Relaxed point defects in Hf7TiO16 (P-1)

Each is one defect in a periodic cell, named by the atoms that it adds and removes. Nearby atoms may have rearranged, and its site needn't be the most stable one. Unless it was free, the lattice is the bulk crystal's, which may come from another functional.

V in place of one Hf atom (Hf55O128Ti8V, charge +1), relaxed in r2SCAN:
192
Lattice="10.6003 -8.1895 -0.0053 11.2729 4.2737 -7.8992 1.1701 12.1004 7.8983" pbc="T T T"
O 11.859 2.7 -6.774
O 17.286 -1.436 -6.735
Ti 19.089 -2.154 -6.237
Hf 13.786 2.05 -6.213
O 9.438 4.094 -6.068
O 14.74 -0.004 -6.029
O 21.048 -1.806 -5.803
O 15.853 2.303 -5.825
Hf 16.787 0.261 -5.695
Hf 11.502 4.371 -5.657
O 13.446 3.733 -5.068
O 18.812 -0.326 -4.98
O 18.155 -3.035 -4.861
O 15.936 5.109 -4.875
O 12.763 0.962 -4.805
O 21.021 0.984 -4.694
Hf 13.883 -0.742 -4.213
Hf 17.028 3.333 -4.229
Hf 8.608 3.367 -4.238
Hf 11.677 7.452 -4.174
O 16.103 -1.132 -4.08
O 13.904 7.068 -4.064
O 19.18 2.807 -4.003
O 10.763 3.001 -4.034
O 8.917 1.273 -3.874
O 17.284 1.25 -3.909
O 14.187 -2.805 -3.842
V 19.453 0.767 -3.784
O 11.984 5.406 -3.838
Hf 16.393 -3.187 -3.705
Hf 11.073 0.888 -3.673
Hf 14.215 5.005 -3.694
O 6.928 3.316 -3.1
O 15.324 3.295 -3.115
O 9.912 7.407 -3.066
O 12.165 -0.852 -3.033
O 11.512 -3.486 -2.813
O 6.229 0.543 -2.827
O 14.646 0.538 -2.85
O 9.33 4.713 -2.812
O 17.768 4.658 -2.841
O 12.442 8.728 -2.834
Hf 16.608 -0.08 -2.275
Hf 13.457 -4.171 -2.217
Hf 8.188 -0.104 -2.237
Hf 19.702 3.932 -2.241
Hf 11.27 4.01 -2.22
Hf 14.424 8.087 -2.244
O 9.194 -2.118 -2.094
O 3.817 1.968 -2.078
O 12.223 1.955 -2.097
O 7.038 6.13 -2.076
O 15.433 6.067 -2.104
O 18.688 0.316 -2.046
O 10.087 10.193 -2.033
O 15.551 -3.906 -1.891
O 10.238 0.185 -1.853
O 13.352 4.269 -1.887
O 21.783 4.294 -1.882
Ti 11.24 -1.901 -1.758
Ti 9.044 6.277 -1.751
Ti 17.493 6.253 -1.767
O 16.461 8.395 -1.849
Hf 5.891 2.227 -1.688
Hf 14.295 2.22 -1.702
Hf 12.116 10.42 -1.69
O 16.233 1.58 -1.153
O 10.882 5.723 -1.171
O 13.053 -2.494 -1.125
O 7.824 1.581 -1.132
O 19.289 5.645 -1.143
O 14.058 9.759 -1.127
O 7.149 -1.175 -0.879
O 15.56 -1.171 -0.906
O 13.378 7.011 -0.896
O 21.781 7.01 -0.899
O 12.445 -5.228 -0.826
O 18.673 2.949 -0.826
O 10.264 2.95 -0.834
O 16.506 11.143 -0.812
Hf 8.288 -2.878 -0.291
Hf 2.96 1.209 -0.268
Hf 11.368 1.195 -0.278
Hf 6.105 5.331 -0.285
Hf 14.527 5.318 -0.293
Hf 9.2 9.409 -0.308
Hf 17.595 9.39 -0.265
Hf 12.34 13.508 -0.294
O 10.448 -3.27 -0.112
O 13.567 0.853 -0.079
O 8.279 4.933 -0.124
O 16.685 4.923 -0.117
O 11.399 9.042 -0.053
O 19.814 9.028 -0.058
O 14.492 13.121 -0.108
O 5.171 0.871 -0.049
O 9.428 7.322 0.002
O 17.894 7.302 0.04
O 8.535 -4.96 0.117
O 3.241 -0.863 0.061
O 11.635 -0.89 0.089
O 14.77 3.24 0.095
O 6.363 3.258 0.104
O 12.588 11.436 0.108
Hf 20.081 6.923 0.238
Hf 10.704 -5.33 0.274
Hf 5.451 -1.206 0.274
Hf 13.87 -1.212 0.263
Hf 16.935 2.847 0.274
Hf 8.517 2.857 0.284
Hf 11.676 6.98 0.254
Hf 14.744 11.043 0.28
O 6.555 -2.974 0.834
O 4.371 5.233 0.836
O 12.78 5.229 0.82
O 7.473 9.323 0.84
O 10.6 13.416 0.837
O 9.668 1.15 0.887
O 1.26 1.192 0.905
O 15.912 9.358 0.895
O 9.003 -1.607 1.126
O 3.745 2.497 1.13
O 12.169 2.48 1.115
O 6.806 6.588 1.137
O 15.229 6.599 1.122
O 9.981 10.661 1.123
Hf 10.929 -2.214 1.672
Ti 13.985 1.88 1.742
Hf 17.159 5.95 1.679
Hf 8.738 5.955 1.686
Ti 11.799 10.061 1.745
Ti 5.567 1.891 1.76
O 4.399 7.988 1.848
O 12.814 7.98 1.847
O 6.603 -0.239 1.872
O 9.688 3.903 1.869
O 1.195 3.955 1.939
O 7.505 12.094 1.874
O 13.002 -1.972 2.079
O 7.617 2.096 2.085
O 16.042 2.102 2.084
O 10.807 6.229 2.06
O 19.232 6.222 2.082
O 13.853 10.286 2.086
Hf 8.635 0.073 2.228
Hf 3.353 4.173 2.223
Hf 11.775 4.16 2.198
Hf 6.449 8.285 2.23
Hf 14.857 8.277 2.234
Hf 9.592 12.339 2.215
O 10.587 -0.58 2.839
O 5.296 3.483 2.808
O 13.716 3.469 2.799
O 8.409 7.643 2.816
O 16.834 7.646 2.816
O 11.529 11.654 2.806
O 13.065 0.835 3.019
O 10.883 9.024 3.029
O 7.721 4.872 3.102
O 16.129 4.884 3.097
Hf 8.836 3.159 3.68
Hf 3.563 7.29 3.666
Hf 11.971 7.282 3.654
Hf 6.651 11.37 3.688
O 11.032 2.777 3.832
O 8.86 10.98 3.838
O 5.722 6.905 3.88
O 14.13 6.906 3.872
O 9.117 1.07 4.043
O 3.862 5.188 4.023
O 12.267 5.181 4.007
O 6.949 9.304 4.054
Hf 11.344 0.721 4.205
Hf 6.026 4.808 4.234
Hf 14.433 4.805 4.222
Hf 9.153 8.916 4.2
O 1.874 7.215 4.794
O 10.275 7.207 4.783
O 7.111 3.044 4.859
O 4.924 11.258 4.866
O 9.582 4.444 5.064
O 4.278 8.62 5.094
Hf 11.548 3.807 5.646
Hf 6.217 7.933 5.684
O 7.186 5.863 5.819
O 1.965 9.998 5.799
O 13.591 4.121 6.041
O 8.305 8.181 6.015
Ti 4.01 10.215 6.146
Hf 9.253 6.136 6.18
O 11.177 5.49 6.766
O 5.824 9.614 6.774

V in place of one Hf atom (Hf55O128Ti8V, atomic moments summing to 0.9 μB), relaxed in r2SCAN:
192
Lattice="10.6003 -8.1895 -0.0053 11.2729 4.2737 -7.8992 1.1701 12.1004 7.8983" pbc="T T T"
O 17.259 -1.427 -6.755
O 11.865 2.695 -6.774
Ti 19.064 -2.085 -6.169
Hf 13.799 2.046 -6.208
O 14.747 -0.002 -6.025
O 9.441 4.098 -6.048
O 21.073 -1.802 -5.813
O 15.871 2.307 -5.811
Hf 16.838 0.263 -5.676
Hf 11.502 4.372 -5.659
O 13.455 3.728 -5.066
O 18.773 -0.402 -5.019
O 18.127 -3.059 -4.863
O 15.938 5.112 -4.873
O 12.765 0.965 -4.804
O 21.08 1.001 -4.727
Hf 13.895 -0.734 -4.216
Hf 17.048 3.34 -4.234
Hf 8.61 3.373 -4.229
Hf 11.68 7.461 -4.192
O 16.1 -1.129 -4.067
O 19.19 2.949 -4.055
O 13.909 7.069 -4.066
O 10.769 2.998 -4.031
O 8.918 1.272 -3.876
O 17.338 1.26 -3.874
O 14.183 -2.8 -3.841
O 11.992 5.401 -3.843
Hf 16.386 -3.188 -3.694
V 19.502 0.751 -3.741
Hf 11.077 0.894 -3.669
Hf 14.218 5.003 -3.693
O 6.918 3.306 -3.1
O 15.339 3.299 -3.105
O 9.93 7.357 -3.086
O 12.169 -0.847 -3.03
O 11.513 -3.48 -2.812
O 6.229 0.545 -2.833
O 14.651 0.545 -2.849
O 9.323 4.711 -2.814
O 17.749 4.685 -2.823
O 12.446 8.731 -2.833
Hf 16.624 -0.087 -2.268
Hf 19.689 3.947 -2.255
Hf 13.452 -4.17 -2.218
Hf 8.188 -0.101 -2.241
Hf 11.262 4.023 -2.22
Hf 14.418 8.086 -2.243
O 9.197 -2.112 -2.095
O 3.814 1.964 -2.088
O 12.227 1.957 -2.094
O 7.015 6.092 -2.084
O 15.426 6.073 -2.098
O 10.058 10.166 -2.077
O 18.696 0.202 -1.959
O 15.541 -3.914 -1.881
O 10.237 0.19 -1.854
O 13.352 4.272 -1.884
O 21.771 4.278 -1.884
O 16.461 8.389 -1.852
Ti 11.246 -1.89 -1.751
Ti 9.034 6.315 -1.76
Ti 17.49 6.269 -1.76
Hf 5.887 2.225 -1.688
Hf 14.301 2.222 -1.704
Hf 12.104 10.418 -1.696
O 10.872 5.725 -1.161
O 13.058 -2.494 -1.125
O 7.821 1.58 -1.131
O 16.234 1.572 -1.138
O 19.288 5.659 -1.137
O 14.048 9.763 -1.13
O 7.143 -1.173 -0.891
O 15.561 -1.17 -0.904
O 13.371 7.014 -0.893
O 21.782 7.014 -0.896
O 12.447 -5.233 -0.834
O 18.664 2.941 -0.844
O 10.261 2.954 -0.837
O 16.493 11.137 -0.829
Hf 8.298 -2.865 -0.287
Hf 2.961 1.208 -0.27
Hf 11.366 1.201 -0.273
Hf 6.107 5.328 -0.282
Hf 14.526 5.321 -0.295
Hf 9.188 9.398 -0.318
Hf 17.598 9.392 -0.265
Hf 12.336 13.508 -0.29
O 10.457 -3.259 -0.105
O 5.162 0.87 -0.064
O 13.574 0.862 -0.072
O 8.271 4.934 -0.112
O 16.683 4.928 -0.113
O 11.391 9.047 -0.07
O 19.81 9.045 -0.056
O 14.494 13.121 -0.107
O 9.447 7.322 0.038
O 8.546 -4.941 0.108
O 3.244 -0.867 0.066
O 11.647 -0.878 0.073
O 14.772 3.245 0.097
O 6.36 3.253 0.105
O 17.887 7.31 0.053
O 12.584 11.437 0.105
Hf 20.079 6.95 0.248
Hf 10.706 -5.326 0.277
Hf 5.451 -1.204 0.272
Hf 13.867 -1.208 0.264
Hf 8.52 2.856 0.285
Hf 16.934 2.852 0.273
Hf 11.67 6.98 0.258
Hf 14.745 11.044 0.28
O 6.564 -2.956 0.831
O 4.372 5.238 0.84
O 12.78 5.233 0.822
O 10.604 13.426 0.841
O 1.265 1.183 0.896
O 9.674 1.166 0.888
O 7.482 9.339 0.859
O 15.906 9.357 0.891
O 9.008 -1.582 1.115
O 3.751 2.496 1.125
O 12.173 2.49 1.115
O 6.809 6.601 1.132
O 15.224 6.603 1.122
O 9.982 10.672 1.109
Hf 10.919 -2.219 1.699
Ti 13.986 1.883 1.742
Hf 8.742 5.958 1.685
Hf 17.158 5.953 1.68
Ti 11.793 10.07 1.739
O 6.585 -0.204 1.845
Ti 5.571 1.885 1.754
O 4.4 7.991 1.849
O 12.809 7.988 1.845
O 1.23 3.94 1.913
O 9.692 3.911 1.871
O 7.505 12.095 1.873
O 13.002 -1.966 2.083
O 7.62 2.103 2.093
O 16.04 2.104 2.085
O 10.812 6.229 2.074
O 19.228 6.222 2.081
O 13.849 10.29 2.085
Hf 8.624 0.08 2.246
Hf 3.358 4.17 2.221
Hf 11.778 4.166 2.205
Hf 6.449 8.288 2.234
Hf 14.854 8.283 2.234
Hf 9.591 12.347 2.208
O 10.599 -0.548 2.828
O 5.3 3.479 2.808
O 13.719 3.475 2.799
O 8.405 7.642 2.826
O 16.82 7.639 2.823
O 11.528 11.656 2.805
O 13.069 0.843 3.024
O 10.876 9.028 3.024
O 7.719 4.878 3.099
O 16.127 4.881 3.095
Hf 8.84 3.171 3.684
Hf 3.56 7.29 3.664
Hf 11.969 7.29 3.657
Hf 6.652 11.369 3.686
O 11.047 2.792 3.832
O 8.86 10.981 3.834
O 5.72 6.908 3.878
O 14.128 6.908 3.869
O 3.862 5.19 4.023
O 12.273 5.189 4.014
O 9.134 1.104 4.056
O 6.948 9.306 4.058
Hf 11.343 0.731 4.207
Hf 6.025 4.805 4.232
Hf 14.434 4.807 4.224
Hf 9.152 8.917 4.204
O 1.87 7.218 4.793
O 10.277 7.214 4.79
O 7.117 3.058 4.863
O 4.927 11.258 4.867
O 9.587 4.453 5.064
O 4.276 8.623 5.091
Hf 11.549 3.812 5.65
Hf 6.216 7.93 5.683
O 7.182 5.868 5.815
O 1.963 9.996 5.805
O 13.594 4.113 6.042
O 8.302 8.185 6.019
Ti 4.011 10.213 6.147
Hf 9.249 6.138 6.197
O 11.18 5.494 6.765
O 5.82 9.608 6.775

N in place of one O atom (Hf28NO63Ti4, charge +3), loosely relaxed in r2SCAN:
96
Lattice="5.0514 -3.9134 -7.8987 -6.2215 -8.1871 0.0004 -5.5489 4.2761 -7.8934" pbc="T T T"
O -5.421 -6.64 -14.889
O -2.328 -2.605 -14.945
O -5.44 -3.893 -13.871
O -2.31 0.213 -13.93
Hf -3.357 -3.666 -13.559
Hf -6.468 -7.721 -13.538
O -4.523 -8.362 -12.973
O -1.408 -4.351 -12.952
Hf -6.288 -4.671 -12.066
Hf -3.178 -0.507 -12.08
O -4.078 -5.021 -11.952
O -1.006 -0.872 -11.947
O -2.85 -2.605 -11.774
O -5.972 -6.71 -11.717
Hf -3.778 -7.086 -11.602
Hf -0.661 -2.936 -11.616
O -2.632 -8.782 -10.989
O 0.46 -4.669 -11.011
O -4.862 -0.579 -10.965
O -8.019 -4.762 -10.883
O -5.527 -3.344 -10.727
O -2.44 0.812 -10.69
Ti -0.665 -5.772 -10.097
Hf -3.574 -3.966 -10.149
Hf -0.472 0.165 -10.139
O -2.591 -6.008 -10.039
O -7.963 -1.94 -9.99
O 0.472 -1.864 -10.037
O -4.776 2.176 -9.992
O -4.609 -7.787 -9.766
O -1.469 -3.711 -9.76
Hf -3.668 -9.845 -9.618
Ti -8.929 -5.809 -9.621
Hf -5.871 -1.688 -9.568
O -1.798 -10.582 -8.954
O -7.099 -6.389 -9.003
O -3.923 -2.301 -9.031
O -4.594 -5.054 -8.781
O 0.856 -6.237 -8.712
O -1.498 -0.9 -8.73
Hf -3.518 -6.746 -8.163
Hf -8.787 -2.705 -8.155
Hf -0.454 -2.538 -8.246
Hf -5.632 1.392 -8.183
N -0.437 -5.964 -8.137
O -1.243 -7.176 -8.011
O 1.558 -3.217 -7.985
O -6.595 -3.024 -7.962
O -3.497 1.037 -8.023
O -3.156 -8.817 -7.808
O -8.506 -4.762 -7.828
O -5.394 -0.655 -7.769
Hf -1.025 -9.307 -7.572
Hf -6.306 -5.088 -7.637
Hf -3.26 -1.024 -7.603
Hf 2.303 -5.069 -7.511
O -5.177 -6.826 -7.035
O -2.058 -2.769 -7.037
O -2.681 -5.506 -6.757
O -7.998 -1.414 -6.758
O 0.45 -1.352 -6.825
O -4.971 2.729 -6.805
Hf -3.012 2.082 -6.238
O -5.153 -4.11 -6.054
Ti -6.19 -1.997 -6.143
Ti 2.169 -1.984 -6.098
O -2.055 0.019 -6.061
Hf -0.859 -6.152 -5.951
O -1.931 -9.997 -5.781
O -7.162 -5.863 -5.815
O 1.218 -5.798 -5.821
O -4.102 -1.803 -5.812
Hf -6.224 -7.909 -5.689
Hf -3.131 -3.797 -5.66
O -4.281 -8.638 -5.066
O -1.182 -4.439 -5
O -7.081 -3.057 -4.854
O 1.279 -3.051 -4.859
O -4.042 0.998 -4.856
O -1.899 -7.277 -4.726
Hf -6.024 -4.85 -4.285
Hf -2.891 -0.695 -4.251
O -0.718 -1.104 -4.09
O -3.835 -5.224 -4.029
O -5.717 -6.92 -3.863
O -2.647 -2.778 -3.788
Hf -3.581 -7.329 -3.62
Hf -0.426 -3.134 -3.634
O -5.237 -3.495 -2.899
O -2.158 0.59 -2.863
Hf -3.338 -4.266 -2.277
Hf -0.223 -0.084 -2.251
O -4.417 -7.973 -1.817
O -1.318 -3.918 -1.841
O -1.316 -1.242 -0.968
O -4.36 -5.19 -0.828

N in place of one O atom (Hf28NO63Ti4, charge +2, atomic moments summing to 0.8 μB), loosely relaxed in r2SCAN:
96
Lattice="5.0514 -3.9134 -7.8987 -6.2215 -8.1871 0.0004 -5.5489 4.2761 -7.8934" pbc="T T T"
O -5.44 -6.645 -14.902
O -2.328 -2.605 -14.947
O -5.438 -3.913 -13.894
O -2.277 0.198 -13.867
Hf -3.355 -3.663 -13.563
Hf -6.446 -7.726 -13.539
O -4.521 -8.379 -12.972
O -1.413 -4.346 -12.987
Hf -6.283 -4.67 -12.087
Hf -3.168 -0.53 -12.054
O -4.087 -5.032 -11.951
O -0.997 -0.91 -11.909
O -2.849 -2.635 -11.754
O -5.98 -6.718 -11.719
Hf -3.789 -7.108 -11.598
Hf -0.689 -2.997 -11.582
O -2.658 -8.805 -11.001
O 0.357 -4.796 -11.014
O -4.867 -0.593 -10.961
O -8.016 -4.77 -10.909
O -5.547 -3.364 -10.716
O -2.442 0.791 -10.667
Hf -3.604 -3.991 -10.133
Hf -0.48 0.132 -10.124
O -2.618 -6.046 -10.035
O -7.969 -1.95 -9.995
O 0.464 -1.941 -10.005
O -4.773 2.165 -9.99
Ti -0.719 -5.825 -9.901
O -4.623 -7.829 -9.765
O -1.521 -3.742 -9.734
Hf -3.682 -9.885 -9.6
Ti -8.928 -5.804 -9.617
Hf -5.886 -1.693 -9.565
O -1.762 -10.533 -9.015
O -7.105 -6.403 -9.004
O -3.939 -2.315 -9.031
O 1.044 -6.148 -8.792
O -4.605 -5.088 -8.773
O -1.48 -0.947 -8.717
Hf -3.491 -6.802 -8.153
N 0.176 -5.241 -8.209
Hf -8.807 -2.708 -8.15
Hf -0.413 -2.595 -8.21
Hf -5.638 1.392 -8.186
O -1.363 -7.199 -7.974
O -6.605 -3.042 -7.961
O -3.493 1.019 -8.012
O 1.732 -3.084 -7.936
O -3.249 -8.891 -7.774
O -8.519 -4.78 -7.826
O -5.4 -0.664 -7.779
Hf -1.064 -9.246 -7.605
Hf -6.306 -5.112 -7.622
Hf -3.256 -1.048 -7.605
Hf 2.308 -5.036 -7.447
O -2.068 -2.778 -7.05
O -5.186 -6.854 -7.024
O -2.714 -5.487 -6.787
O -8.004 -1.43 -6.756
O 0.399 -1.393 -6.778
O -4.961 2.692 -6.772
Hf -3.02 2.044 -6.214
Hf -0.863 -6.221 -6.121
Ti -6.203 -2.015 -6.142
Ti 2.206 -1.98 -6.129
O -5.167 -4.122 -6.042
O -2.08 -0.004 -6.031
O -1.936 -9.982 -5.794
O -7.174 -5.882 -5.808
O 1.238 -5.858 -5.783
O -4.112 -1.818 -5.823
Hf -6.236 -7.923 -5.673
Hf -3.124 -3.818 -5.678
O -4.282 -8.63 -5.078
O -1.149 -4.46 -5.093
O 1.301 -3.073 -4.866
O -1.874 -7.243 -4.764
O -7.093 -3.065 -4.845
O -4.049 0.971 -4.803
Hf -6.03 -4.842 -4.257
Hf -2.934 -0.736 -4.222
O -0.733 -1.126 -4.071
O -3.834 -5.237 -4.039
O -5.722 -6.925 -3.859
O -2.649 -2.818 -3.814
Hf -0.422 -3.177 -3.688
Hf -3.576 -7.338 -3.643
O -5.256 -3.54 -2.83
O -2.195 0.522 -2.819
Hf -3.344 -4.278 -2.292
Hf -0.223 -0.105 -2.247
O -1.32 -3.914 -1.858
O -4.405 -7.987 -1.831
O -1.26 -1.19 -0.886
O -4.338 -5.17 -0.81

N in place of one O atom (Hf28NO63Ti4, atomic moments summing to 0.8 μB), loosely relaxed in r2SCAN:
96
Lattice="5.0514 -3.9134 -7.8987 -6.2215 -8.1871 0.0004 -5.5489 4.2761 -7.8934" pbc="T T T"
O -5.444 -6.658 -14.9
O -2.316 -2.578 -14.948
O -5.434 -3.91 -13.924
O -2.309 0.177 -13.94
Hf -6.485 -7.73 -13.553
Hf -3.351 -3.651 -13.591
O -4.532 -8.378 -12.962
O -1.412 -4.347 -12.999
Hf -6.293 -4.642 -12.111
Hf -3.167 -0.529 -12.131
O -4.085 -5.027 -11.969
O -1.002 -0.911 -11.93
O -2.859 -2.629 -11.784
O -5.99 -6.706 -11.736
Hf -3.788 -7.093 -11.594
Hf -0.695 -3.011 -11.589
O -2.659 -8.789 -11.001
O 0.387 -4.745 -10.967
O -4.852 -0.6 -10.992
O -8.009 -4.753 -10.915
O -5.547 -3.356 -10.736
O -2.441 0.805 -10.715
Hf -3.601 -4.003 -10.147
Hf -0.502 0.118 -10.124
O -2.591 -6.013 -9.999
O -7.958 -1.939 -9.983
O 0.465 -1.945 -10.009
O -4.756 2.168 -9.998
O -4.637 -7.825 -9.776
O -1.549 -3.708 -9.772
Ti -0.596 -5.746 -9.688
Hf -3.689 -9.877 -9.605
Ti -8.93 -5.8 -9.646
Hf -5.892 -1.678 -9.589
O -1.763 -10.526 -9.033
O -7.117 -6.409 -9.012
O 1.263 -6.358 -8.966
O -3.954 -2.33 -9.029
O -4.628 -5.085 -8.792
O -1.511 -0.959 -8.754
Hf -3.482 -6.793 -8.181
Hf -8.811 -2.703 -8.17
Hf -0.377 -2.67 -8.197
Hf -5.643 1.409 -8.189
O -1.37 -7.229 -8.001
O 1.798 -3.055 -7.972
O -6.602 -3.043 -7.965
O -3.493 1.02 -8.013
N -0.198 -4.856 -7.928
O -3.254 -8.882 -7.785
O -8.519 -4.777 -7.834
O -5.403 -0.66 -7.794
Hf -1.071 -9.253 -7.617
Hf -6.314 -5.115 -7.625
Hf 2.157 -5.1 -7.619
Hf -3.241 -1.054 -7.622
O -5.203 -6.86 -7.053
O -2.075 -2.757 -7.029
O -2.765 -5.498 -6.783
O -8.003 -1.411 -6.789
O 0.404 -1.407 -6.788
O -4.947 2.701 -6.781
Hf -0.834 -6.174 -6.222
Ti -6.193 -2.02 -6.157
Ti 2.213 -2.005 -6.152
Hf -3.016 2.049 -6.217
O -5.176 -4.11 -6.048
O -2.074 -0.001 -6.033
O -1.95 -9.99 -5.805
O -7.175 -5.874 -5.811
O 1.241 -5.868 -5.829
O -4.133 -1.809 -5.823
Hf -6.218 -7.927 -5.68
Hf -3.125 -3.822 -5.665
O -4.278 -8.627 -5.083
O -1.175 -4.478 -5.072
O -7.114 -3.064 -4.875
O 1.288 -3.073 -4.886
O -1.882 -7.241 -4.799
O -4.055 0.974 -4.815
Hf -6.009 -4.798 -4.226
Hf -2.936 -0.73 -4.219
O -0.719 -1.121 -4.07
O -3.85 -5.187 -4.021
O -5.713 -6.905 -3.874
O -2.633 -2.789 -3.842
Hf -3.553 -7.281 -3.662
Hf -0.435 -3.189 -3.701
O -5.295 -3.487 -2.815
O -2.179 0.543 -2.843
Hf -0.21 -0.097 -2.259
Hf -3.395 -4.142 -2.202
O -4.395 -7.991 -1.851
O -1.288 -3.901 -1.875
O -1.24 -1.167 -0.895
O -4.377 -5.235 -0.833

N in place of one O atom (Hf56NO127Ti8, charge -1), loosely relaxed in r2SCAN:
192
Lattice="10.6003 -8.1895 -0.0053 11.2729 4.2737 -7.8992 1.1701 12.1004 7.8983" pbc="T T T"
O 17.221 -1.422 -6.786
O 11.863 2.695 -6.775
Ti 19.036 -2.027 -6.156
Hf 13.796 2.047 -6.212
O 9.45 4.078 -6.052
O 14.743 -0.003 -6.029
O 21.088 -1.81 -5.814
O 15.86 2.313 -5.806
Hf 16.824 0.252 -5.686
Hf 11.495 4.372 -5.654
O 18.766 -0.445 -5.095
O 13.453 3.725 -5.065
O 18.115 -3.075 -4.88
O 15.924 5.118 -4.872
O 12.768 0.971 -4.81
O 21.175 0.958 -4.812
Hf 13.876 -0.735 -4.199
Hf 8.612 3.377 -4.234
Hf 17.017 3.374 -4.233
Hf 11.7 7.47 -4.219
O 16.1 -1.12 -4.064
O 13.91 7.07 -4.063
O 10.768 2.998 -4.027
O 19.176 2.999 -4.026
O 14.195 -2.801 -3.857
O 8.91 1.277 -3.89
O 17.33 1.275 -3.885
O 11.997 5.398 -3.84
Hf 16.391 -3.184 -3.692
Hf 11.079 0.887 -3.671
Hf 19.498 0.896 -3.684
Hf 14.199 5.005 -3.691
O 6.923 3.301 -3.105
O 15.328 3.311 -3.1
O 12.172 -0.829 -3.04
O 9.982 7.344 -3.029
O 11.535 -3.527 -2.805
O 6.227 0.549 -2.841
O 14.647 0.554 -2.843
O 9.326 4.717 -2.816
O 17.735 4.713 -2.813
O 12.454 8.738 -2.836
Hf 13.44 -4.175 -2.23
Hf 8.186 -0.103 -2.243
Hf 16.598 -0.102 -2.243
Hf 11.261 4.012 -2.213
Hf 19.677 4.015 -2.222
Hf 14.408 8.088 -2.242
O 9.175 -2.091 -2.082
O 3.819 1.95 -2.092
O 12.232 1.962 -2.094
O 7.013 6.079 -2.097
O 15.417 6.08 -2.096
O 10.042 10.149 -2.091
O 15.551 -3.925 -1.888
O 10.216 0.23 -1.875
O 18.649 0.193 -1.863
O 13.35 4.277 -1.874
O 21.76 4.273 -1.879
O 16.459 8.376 -1.852
Ti 9.058 6.301 -1.752
Ti 17.467 6.299 -1.753
Ti 11.269 -1.825 -1.652
Hf 5.886 2.23 -1.691
Hf 14.294 2.225 -1.69
Hf 12.11 10.413 -1.691
O 13.13 -2.5 -1.165
O 7.812 1.576 -1.125
O 16.239 1.588 -1.14
O 10.869 5.693 -1.12
O 19.281 5.691 -1.125
O 14.042 9.764 -1.125
O 7.13 -1.166 -0.886
O 15.561 -1.165 -0.896
O 13.364 7.016 -0.891
O 21.778 7.014 -0.9
O 12.455 -5.252 -0.835
O 18.671 2.948 -0.845
O 10.244 2.956 -0.848
O 16.476 11.132 -0.846
Hf 8.298 -2.861 -0.289
Hf 2.962 1.208 -0.272
Hf 11.378 1.174 -0.277
Hf 6.101 5.333 -0.288
Hf 14.522 5.326 -0.288
Hf 9.181 9.39 -0.278
Hf 17.591 9.391 -0.276
Hf 12.335 13.513 -0.286
O 10.438 -3.283 -0.118
O 5.166 0.867 -0.066
O 13.614 0.893 -0.063
O 8.267 4.938 -0.106
O 16.687 4.935 -0.12
O 19.795 9.05 -0.072
O 11.389 9.053 -0.067
O 14.493 13.123 -0.11
N 11.662 -0.897 0.03
O 8.538 -4.947 0.108
O 3.245 -0.867 0.064
O 6.359 3.255 0.108
O 14.779 3.261 0.104
O 9.464 7.322 0.064
O 17.877 7.318 0.059
O 12.585 11.441 0.103
Hf 10.712 -5.329 0.277
Hf 5.448 -1.205 0.275
Hf 13.83 -1.206 0.267
Hf 8.522 2.861 0.277
Hf 16.932 2.859 0.277
Hf 11.668 6.979 0.275
Hf 20.084 6.981 0.263
Hf 14.743 11.049 0.284
O 6.555 -2.951 0.836
O 4.375 5.235 0.841
O 12.787 5.238 0.837
O 10.597 13.428 0.834
O 1.268 1.165 0.893
O 9.675 1.178 0.893
O 7.489 9.357 0.884
O 15.899 9.356 0.884
O 8.983 -1.589 1.134
O 3.765 2.492 1.122
O 12.173 2.487 1.122
O 6.81 6.61 1.128
O 15.229 6.61 1.113
O 9.984 10.677 1.114
Hf 10.959 -2.201 1.641
Ti 5.577 1.887 1.746
Ti 13.979 1.878 1.739
Hf 8.746 5.964 1.689
Hf 17.158 5.959 1.682
Ti 11.798 10.069 1.75
O 6.583 -0.195 1.854
O 1.287 3.915 1.863
O 9.689 3.911 1.872
O 4.396 8.001 1.862
O 12.803 7.994 1.851
O 7.507 12.104 1.865
O 13.023 -1.976 2.118
O 7.62 2.109 2.093
O 16.043 2.109 2.085
O 10.812 6.218 2.078
O 19.228 6.226 2.077
O 13.845 10.293 2.082
Hf 8.635 0.095 2.233
Hf 3.37 4.172 2.217
Hf 11.778 4.167 2.212
Hf 6.443 8.289 2.238
Hf 14.852 8.282 2.237
Hf 9.591 12.354 2.207
O 10.582 -0.558 2.842
O 5.309 3.474 2.811
O 13.717 3.474 2.804
O 8.403 7.646 2.833
O 16.822 7.638 2.821
O 11.528 11.663 2.797
O 13.059 0.837 3.026
O 10.875 9.033 3.031
O 7.714 4.883 3.099
O 16.127 4.875 3.085
Hf 8.842 3.18 3.681
Hf 3.558 7.287 3.664
Hf 11.984 7.309 3.69
Hf 6.654 11.37 3.68
O 11.047 2.79 3.834
O 14.152 6.888 3.841
O 8.856 10.983 3.826
O 5.719 6.912 3.874
O 3.874 5.186 4.036
O 12.274 5.191 4.025
O 9.13 1.12 4.061
O 6.944 9.307 4.065
Hf 11.34 0.724 4.201
Hf 6.024 4.81 4.231
Hf 14.435 4.805 4.221
Hf 9.156 8.923 4.219
O 1.871 7.224 4.808
O 10.269 7.214 4.794
O 7.118 3.069 4.868
O 4.935 11.255 4.868
O 9.587 4.454 5.063
O 4.275 8.63 5.088
Hf 11.553 3.816 5.648
Hf 6.212 7.934 5.684
O 7.177 5.871 5.806
O 1.956 9.993 5.807
O 13.599 4.1 6.04
O 8.293 8.183 6.026
Ti 4.008 10.216 6.144
Hf 9.248 6.139 6.203
O 11.179 5.488 6.767
O 5.815 9.605 6.782
